Relaxed structures from a DFT study of Mn on In's site at the antiphase boundary on (110) in InAs (F-43m)

They can include metastable forms and reference structures, such as a clean host or a free molecule. Learned potentials proposed many of the starting structures, and made any amorphous part.

A guest at one site (As64In63Mn, charge -1, net moment 5 μB), relaxed in r2SCAN:
128
Lattice="8.6396 -6.1091 0 8.6396 6.1091 0 0 0 34.6394" pbc="T T T"
As 8.64 -1.254 1.017
As 4.316 -1.242 1.026
As 12.965 -1.242 1.026
In 6.47 -2.78 1.131
In 10.81 -2.781 1.131
In 6.519 3.376 1.089
In 10.761 3.376 1.089
As 8.64 4.929 1.102
Mn 8.64 -5.801 3.155
As 6.561 -4.351 3.243
As 10.72 -4.351 3.243
In 4.29 0.336 3.157
In 8.64 0.297 3.156
In 12.99 0.336 3.157
As 6.481 1.821 3.241
As 10.8 1.821 3.241
As 8.641 4.948 5.214
In 6.465 -2.751 5.338
In 10.816 -2.751 5.339
As 4.313 -1.221 5.296
As 8.641 -1.236 5.303
As 12.968 -1.221 5.296
In 6.522 3.404 5.381
In 10.759 3.404 5.381
In 8.64 -5.986 7.509
As 6.488 -4.384 7.508
As 10.793 -4.384 7.508
In 4.316 0.154 7.544
In 8.64 0.151 7.546
In 12.965 0.154 7.544
As 6.479 1.729 7.514
As 10.802 1.729 7.514
In 4.322 -1.67 9.627
In 8.641 -1.672 9.629
In 12.959 -1.67 9.627
In 8.641 4.447 9.623
As 6.481 -3.254 9.688
As 10.8 -3.254 9.688
As 6.482 2.859 9.694
As 10.799 2.859 9.694
In 2.161 1.211 11.814
In 6.48 1.211 11.816
In 10.801 1.211 11.816
In 15.12 1.211 11.815
As 4.321 -0.311 11.908
As 8.641 -0.311 11.908
As 12.96 -0.311 11.908
As 8.641 5.799 11.907
As 6.481 -3.348 13.985
As 10.801 -3.348 13.985
As 6.481 2.762 13.986
As 10.801 2.762 13.986
In 4.321 -1.818 14.065
In 8.641 -1.819 14.065
In 12.961 -1.818 14.065
In 8.641 4.291 14.064
As 4.321 -0.291 16.226
As 8.641 -0.291 16.226
As 12.961 -0.291 16.226
In 2.161 1.239 16.15
In 6.481 1.239 16.151
In 10.801 1.239 16.151
In 15.121 1.239 16.15
As 8.641 5.818 16.226
As 6.481 -3.346 18.322
As 10.801 -3.346 18.322
As 6.481 2.763 18.322
As 10.801 2.763 18.322
In 4.321 -1.815 18.39
In 8.641 -1.816 18.39
In 12.961 -1.815 18.39
In 8.641 4.294 18.39
In 2.161 1.236 20.475
In 6.481 1.236 20.475
In 10.801 1.236 20.475
In 15.12 1.236 20.475
As 4.321 -0.293 20.562
As 8.641 -0.293 20.562
As 12.96 -0.293 20.562
As 8.641 5.816 20.562
As 6.481 -3.367 22.639
As 10.801 -3.367 22.639
As 6.481 2.742 22.638
As 10.8 2.742 22.638
In 4.321 -1.845 22.724
In 8.641 -1.845 22.724
In 12.96 -1.845 22.724
In 8.641 4.264 22.724
As 4.32 -0.201 24.858
As 8.64 -0.201 24.857
As 12.96 -0.201 24.858
In 2.16 1.382 24.912
In 6.48 1.382 24.912
In 10.8 1.382 24.912
In 15.12 1.382 24.912
As 8.64 5.908 24.857
In 6.48 -2.912 27.001
In 10.8 -2.912 27.001
As 4.32 -1.33 27.039
As 8.64 -1.331 27.038
As 12.96 -1.33 27.039
In 6.481 3.198 26.999
In 10.799 3.197 26.999
As 8.64 4.78 27.04
In 8.64 -5.797 29.189
In 4.32 0.311 29.187
In 8.64 0.311 29.186
In 12.961 0.311 29.187
As 6.48 -4.276 29.262
As 10.8 -4.275 29.262
As 6.48 1.832 29.26
As 10.8 1.832 29.26
As 4.32 -1.242 31.336
As 8.64 -1.242 31.334
As 12.96 -1.242 31.336
As 8.64 4.872 31.338
In 6.48 -2.77 31.437
In 10.8 -2.77 31.437
In 6.483 3.342 31.43
In 10.797 3.342 31.43
In 8.64 -5.85 33.545
In 4.315 0.289 33.515
In 8.64 0.288 33.512
In 12.965 0.289 33.515
As 6.487 -4.296 33.578
As 10.793 -4.296 33.578
As 6.479 1.814 33.573
As 10.802 1.814 33.572

A guest at one site (As64In63Mn, charge -1, net moment 5 μB), relaxed in r2SCAN:
128
Lattice="8.6396 -6.1091 0 8.6396 6.1091 0 0 0 34.6394" pbc="T T T"
As 4.321 -1.247 1.026
As 8.64 -1.246 1.023
As 12.96 -1.247 1.026
As 8.64 4.864 1.023
In 6.482 -2.776 1.111
In 10.799 -2.776 1.111
In 6.483 3.334 1.105
In 10.798 3.334 1.105
In 8.64 -5.856 3.211
In 4.315 0.293 3.183
In 8.641 0.279 3.19
In 12.966 0.293 3.183
As 6.49 -4.299 3.268
As 10.791 -4.299 3.268
As 6.483 1.812 3.265
As 10.798 1.812 3.265
As 8.64 -1.25 5.33
As 4.312 -1.225 5.329
As 12.968 -1.225 5.329
In 6.505 3.385 5.426
In 10.775 3.385 5.426
As 8.64 4.921 5.405
In 6.46 -2.758 5.454
In 10.82 -2.758 5.455
Mn 8.64 -5.788 7.409
As 6.473 1.713 7.539
As 10.809 1.713 7.539
As 6.521 -4.419 7.554
As 10.76 -4.419 7.554
In 8.641 0.148 7.579
In 4.299 0.158 7.592
In 12.982 0.158 7.592
In 8.64 4.578 9.401
As 6.472 -3.244 9.706
As 10.808 -3.244 9.706
In 4.297 -1.693 9.652
In 8.64 -1.681 9.658
In 12.983 -1.693 9.652
As 6.527 2.881 9.695
As 10.754 2.881 9.695
In 2.131 1.201 11.82
In 6.472 1.221 11.801
In 10.809 1.221 11.801
In 15.15 1.201 11.82
As 8.64 5.761 11.842
As 4.311 -0.299 11.912
As 8.64 -0.294 11.916
As 12.969 -0.299 11.912
As 6.481 -3.343 13.984
As 10.799 -3.343 13.984
As 6.483 2.766 13.979
As 10.797 2.766 13.979
In 8.64 4.306 14.029
In 4.318 -1.818 14.057
In 8.64 -1.814 14.061
In 12.962 -1.817 14.057
In 2.158 1.241 16.142
In 6.48 1.244 16.139
In 10.801 1.244 16.139
In 15.122 1.241 16.142
As 4.32 -0.287 16.22
As 8.64 -0.285 16.224
As 12.96 -0.287 16.22
As 8.64 5.819 16.211
As 6.48 -3.343 18.317
As 10.8 -3.343 18.317
As 6.48 2.767 18.315
As 10.8 2.767 18.315
In 4.32 -1.812 18.378
In 8.64 -1.813 18.38
In 12.96 -1.812 18.378
In 8.64 4.298 18.373
In 2.16 1.238 20.464
In 6.48 1.239 20.463
In 10.8 1.239 20.463
In 15.12 1.238 20.464
As 4.321 -0.29 20.556
As 8.64 -0.289 20.557
As 12.96 -0.29 20.556
As 8.64 5.819 20.553
As 6.48 -3.364 22.632
As 10.8 -3.364 22.632
As 6.48 2.745 22.631
As 10.8 2.745 22.631
In 4.32 -1.843 22.711
In 8.64 -1.843 22.712
In 12.96 -1.843 22.711
In 8.64 4.267 22.709
As 4.32 -0.201 24.852
As 8.64 -0.201 24.852
As 12.96 -0.201 24.852
In 2.16 1.381 24.899
In 6.48 1.381 24.898
In 10.8 1.381 24.898
In 15.12 1.381 24.899
As 8.64 5.908 24.851
In 6.48 -2.914 26.987
In 10.8 -2.914 26.988
As 4.32 -1.332 27.033
As 8.64 -1.332 27.033
As 12.96 -1.332 27.033
In 6.481 3.195 26.987
In 10.8 3.195 26.987
As 8.64 4.778 27.033
In 8.64 -5.8 29.174
In 4.32 0.31 29.174
In 8.64 0.31 29.174
In 12.96 0.31 29.174
As 6.481 -4.277 29.254
As 10.8 -4.277 29.254
As 6.48 1.831 29.253
As 10.8 1.831 29.253
As 4.32 -1.243 31.328
As 8.64 -1.243 31.329
As 12.96 -1.243 31.328
As 8.64 4.866 31.329
In 6.48 -2.772 31.423
In 10.8 -2.772 31.423
In 6.48 3.338 31.422
In 10.8 3.338 31.422
In 8.64 -5.828 33.507
In 4.319 0.278 33.507
In 8.64 0.28 33.506
In 12.961 0.278 33.507
As 6.48 -4.299 33.571
As 10.801 -4.299 33.571
As 6.479 1.809 33.568
As 10.801 1.809 33.568

A guest at one site (As64In63Mn, charge -1, net moment 5 μB), relaxed in r2SCAN:
128
Lattice="8.6396 -6.1091 0 8.6396 6.1091 0 0 0 34.6394" pbc="T T T"
As 4.321 -1.24 1.025
As 8.646 -1.241 1.03
As 12.954 -1.241 1.03
As 8.639 4.869 1.025
In 6.485 -2.764 1.107
In 10.8 -2.789 1.139
In 6.475 3.345 1.107
In 10.8 3.342 1.103
In 8.683 -5.786 3.167
In 4.278 0.324 3.167
In 8.625 0.276 3.21
In 12.975 0.276 3.21
As 10.8 1.799 3.249
As 6.488 -4.296 3.259
As 10.8 -4.234 3.337
As 6.473 1.814 3.259
As 8.727 -1.29 5.304
As 12.874 -1.29 5.304
As 4.319 -1.221 5.311
As 8.642 4.889 5.311
In 6.512 -2.696 5.397
Mn 10.8 -2.748 5.417
In 6.449 3.413 5.397
In 10.8 3.37 5.395
As 6.49 -4.389 7.513
As 10.8 -4.306 7.48
In 8.626 0.131 7.513
In 12.974 0.131 7.513
As 6.47 1.72 7.513
As 10.8 1.705 7.52
In 8.691 -5.927 7.556
In 4.269 0.182 7.556
In 4.324 -1.669 9.617
In 8.65 -1.666 9.622
In 12.951 -1.666 9.622
In 8.638 4.44 9.617
As 10.8 -3.257 9.699
As 6.484 -3.249 9.688
As 6.477 2.86 9.688
As 10.8 2.857 9.687
In 2.161 1.211 11.814
In 6.479 1.212 11.81
In 10.8 1.211 11.811
In 15.122 1.212 11.81
As 4.321 -0.312 11.903
As 8.639 -0.308 11.905
As 12.962 -0.308 11.905
As 8.64 5.797 11.903
As 6.482 -3.347 13.983
As 10.801 -3.348 13.987
As 6.479 2.762 13.983
As 10.801 2.764 13.982
In 4.322 -1.817 14.059
In 8.642 -1.817 14.06
In 12.959 -1.817 14.06
In 8.639 4.292 14.059
In 2.161 1.24 16.148
In 6.48 1.24 16.145
In 10.801 1.241 16.144
In 15.121 1.24 16.145
As 4.321 -0.29 16.222
As 8.641 -0.289 16.223
As 12.96 -0.289 16.223
As 8.641 5.819 16.222
As 6.481 -3.344 18.318
As 10.801 -3.344 18.321
As 6.481 2.765 18.318
As 10.801 2.765 18.318
In 4.321 -1.814 18.384
In 8.641 -1.814 18.384
In 12.96 -1.814 18.384
In 8.641 4.295 18.384
In 2.161 1.237 20.471
In 6.481 1.238 20.469
In 10.801 1.237 20.469
In 15.121 1.238 20.469
As 4.321 -0.291 20.559
As 8.641 -0.291 20.559
As 12.961 -0.291 20.559
As 8.641 5.818 20.559
As 6.481 -3.365 22.634
As 10.801 -3.365 22.635
As 6.481 2.744 22.634
As 10.801 2.744 22.634
In 4.321 -1.843 22.717
In 8.641 -1.843 22.718
In 12.96 -1.843 22.718
In 8.641 4.266 22.717
As 4.321 -0.2 24.854
As 8.641 -0.2 24.854
As 12.96 -0.2 24.854
In 2.161 1.383 24.906
In 6.481 1.383 24.905
In 10.8 1.383 24.905
In 15.12 1.383 24.905
As 8.641 5.91 24.854
In 6.48 -2.911 26.993
In 10.8 -2.911 26.994
As 4.32 -1.329 27.035
As 8.64 -1.329 27.036
As 12.96 -1.329 27.035
In 6.481 3.198 26.993
In 10.8 3.198 26.993
As 8.64 4.78 27.035
In 8.641 -5.796 29.18
In 4.32 0.313 29.18
In 8.64 0.312 29.181
In 12.96 0.312 29.181
As 6.48 -4.275 29.256
As 10.8 -4.274 29.259
As 6.48 1.834 29.256
As 10.8 1.834 29.256
As 4.321 -1.24 31.33
As 8.64 -1.239 31.332
As 12.96 -1.239 31.332
As 8.64 4.869 31.33
In 6.48 -2.768 31.427
In 10.8 -2.767 31.43
In 6.48 3.341 31.427
In 10.8 3.342 31.425
In 8.644 -5.823 33.51
In 4.317 0.286 33.51
In 8.64 0.282 33.515
In 12.961 0.282 33.515
As 6.481 -4.296 33.571
As 10.8 -4.29 33.577
As 6.48 1.813 33.571
As 10.8 1.812 33.568

A guest at one site (As64In63Mn, charge -1, net moment 5 μB), relaxed in r2SCAN:
128
Lattice="8.6396 -6.1091 0 8.6396 6.1091 0 0 0 34.6394" pbc="T T T"
As 8.726 -1.297 1.005
As 12.878 -1.297 1.004
As 4.322 -1.233 1.007
As 8.641 4.876 1.007
Mn 10.802 -2.76 1.078
In 6.515 -2.719 1.074
In 6.45 3.39 1.074
In 10.802 3.351 1.076
In 8.679 -5.784 3.144
In 4.283 0.325 3.144
In 8.629 0.279 3.1
In 12.973 0.279 3.1
As 6.486 -4.293 3.222
As 10.801 -4.233 3.157
As 6.475 1.816 3.222
As 10.801 1.801 3.231
In 10.801 -2.758 5.337
As 4.323 -1.222 5.293
As 8.646 -1.218 5.288
As 12.955 -1.218 5.288
As 8.638 4.888 5.293
In 6.487 -2.737 5.365
In 6.475 3.373 5.365
In 10.801 3.371 5.366
In 8.645 -5.962 7.547
As 6.482 -4.384 7.515
As 10.8 -4.377 7.513
In 4.315 0.148 7.547
In 8.639 0.144 7.543
In 12.96 0.145 7.543
As 6.479 1.725 7.515
As 10.8 1.725 7.516
In 4.32 -1.67 9.634
In 8.641 -1.67 9.633
In 12.958 -1.67 9.633
In 8.639 4.439 9.634
As 6.48 -3.253 9.694
As 10.8 -3.254 9.697
As 6.479 2.856 9.695
As 10.8 2.856 9.696
In 2.159 1.21 11.824
In 6.479 1.211 11.822
In 10.799 1.21 11.823
In 15.119 1.211 11.822
As 4.32 -0.311 11.913
As 8.639 -0.311 11.912
As 12.959 -0.311 11.912
As 8.639 5.798 11.913
As 6.479 -3.347 13.99
As 10.799 -3.347 13.99
As 6.479 2.762 13.99
As 10.799 2.762 13.989
In 4.319 -1.818 14.072
In 8.639 -1.818 14.071
In 12.959 -1.818 14.071
In 8.639 4.291 14.072
As 4.319 -0.291 16.23
As 8.639 -0.291 16.229
As 12.959 -0.291 16.229
In 2.159 1.24 16.157
In 6.479 1.239 16.157
In 10.799 1.24 16.157
In 15.119 1.24 16.157
As 8.639 5.819 16.23
As 6.479 -3.345 18.325
As 10.799 -3.345 18.326
As 6.479 2.764 18.325
As 10.799 2.764 18.325
In 4.319 -1.815 18.396
In 8.639 -1.815 18.396
In 12.959 -1.815 18.396
In 8.639 4.294 18.396
In 2.16 1.237 20.481
In 6.479 1.237 20.481
In 10.799 1.236 20.481
In 15.119 1.237 20.481
As 4.319 -0.293 20.566
As 8.639 -0.293 20.566
As 12.959 -0.293 20.566
As 8.639 5.817 20.565
As 6.48 -3.366 22.642
As 10.8 -3.366 22.642
As 6.48 2.743 22.642
As 10.8 2.743 22.642
In 4.32 -1.844 22.729
In 8.64 -1.844 22.73
In 12.96 -1.844 22.73
In 8.64 4.265 22.73
As 4.321 -0.2 24.86
As 8.64 -0.2 24.861
As 12.961 -0.2 24.861
In 2.161 1.384 24.918
In 6.481 1.383 24.918
In 10.801 1.383 24.918
In 15.12 1.384 24.918
As 8.641 5.91 24.86
In 6.482 -2.911 27.006
In 10.801 -2.909 27.006
As 4.322 -1.329 27.041
As 8.641 -1.329 27.043
As 12.961 -1.329 27.043
In 6.481 3.198 27.006
In 10.801 3.199 27.005
As 8.641 4.779 27.041
In 8.646 -5.794 29.19
In 4.318 0.315 29.19
In 8.642 0.31 29.197
In 12.962 0.311 29.197
As 6.483 -4.276 29.264
As 10.802 -4.269 29.266
As 6.482 1.833 29.264
As 10.802 1.832 29.262
As 4.323 -1.239 31.335
As 8.65 -1.239 31.343
As 12.954 -1.239 31.343
As 8.641 4.87 31.335
In 6.488 -2.76 31.433
In 6.476 3.349 31.433
In 10.802 3.345 31.431
In 10.802 -2.789 31.464
In 8.682 -5.788 33.496
In 4.282 0.321 33.496
In 8.628 0.276 33.539
In 12.976 0.277 33.539
As 6.49 -4.293 33.57
As 10.802 -4.238 33.646
As 6.475 1.815 33.57
As 10.802 1.802 33.563
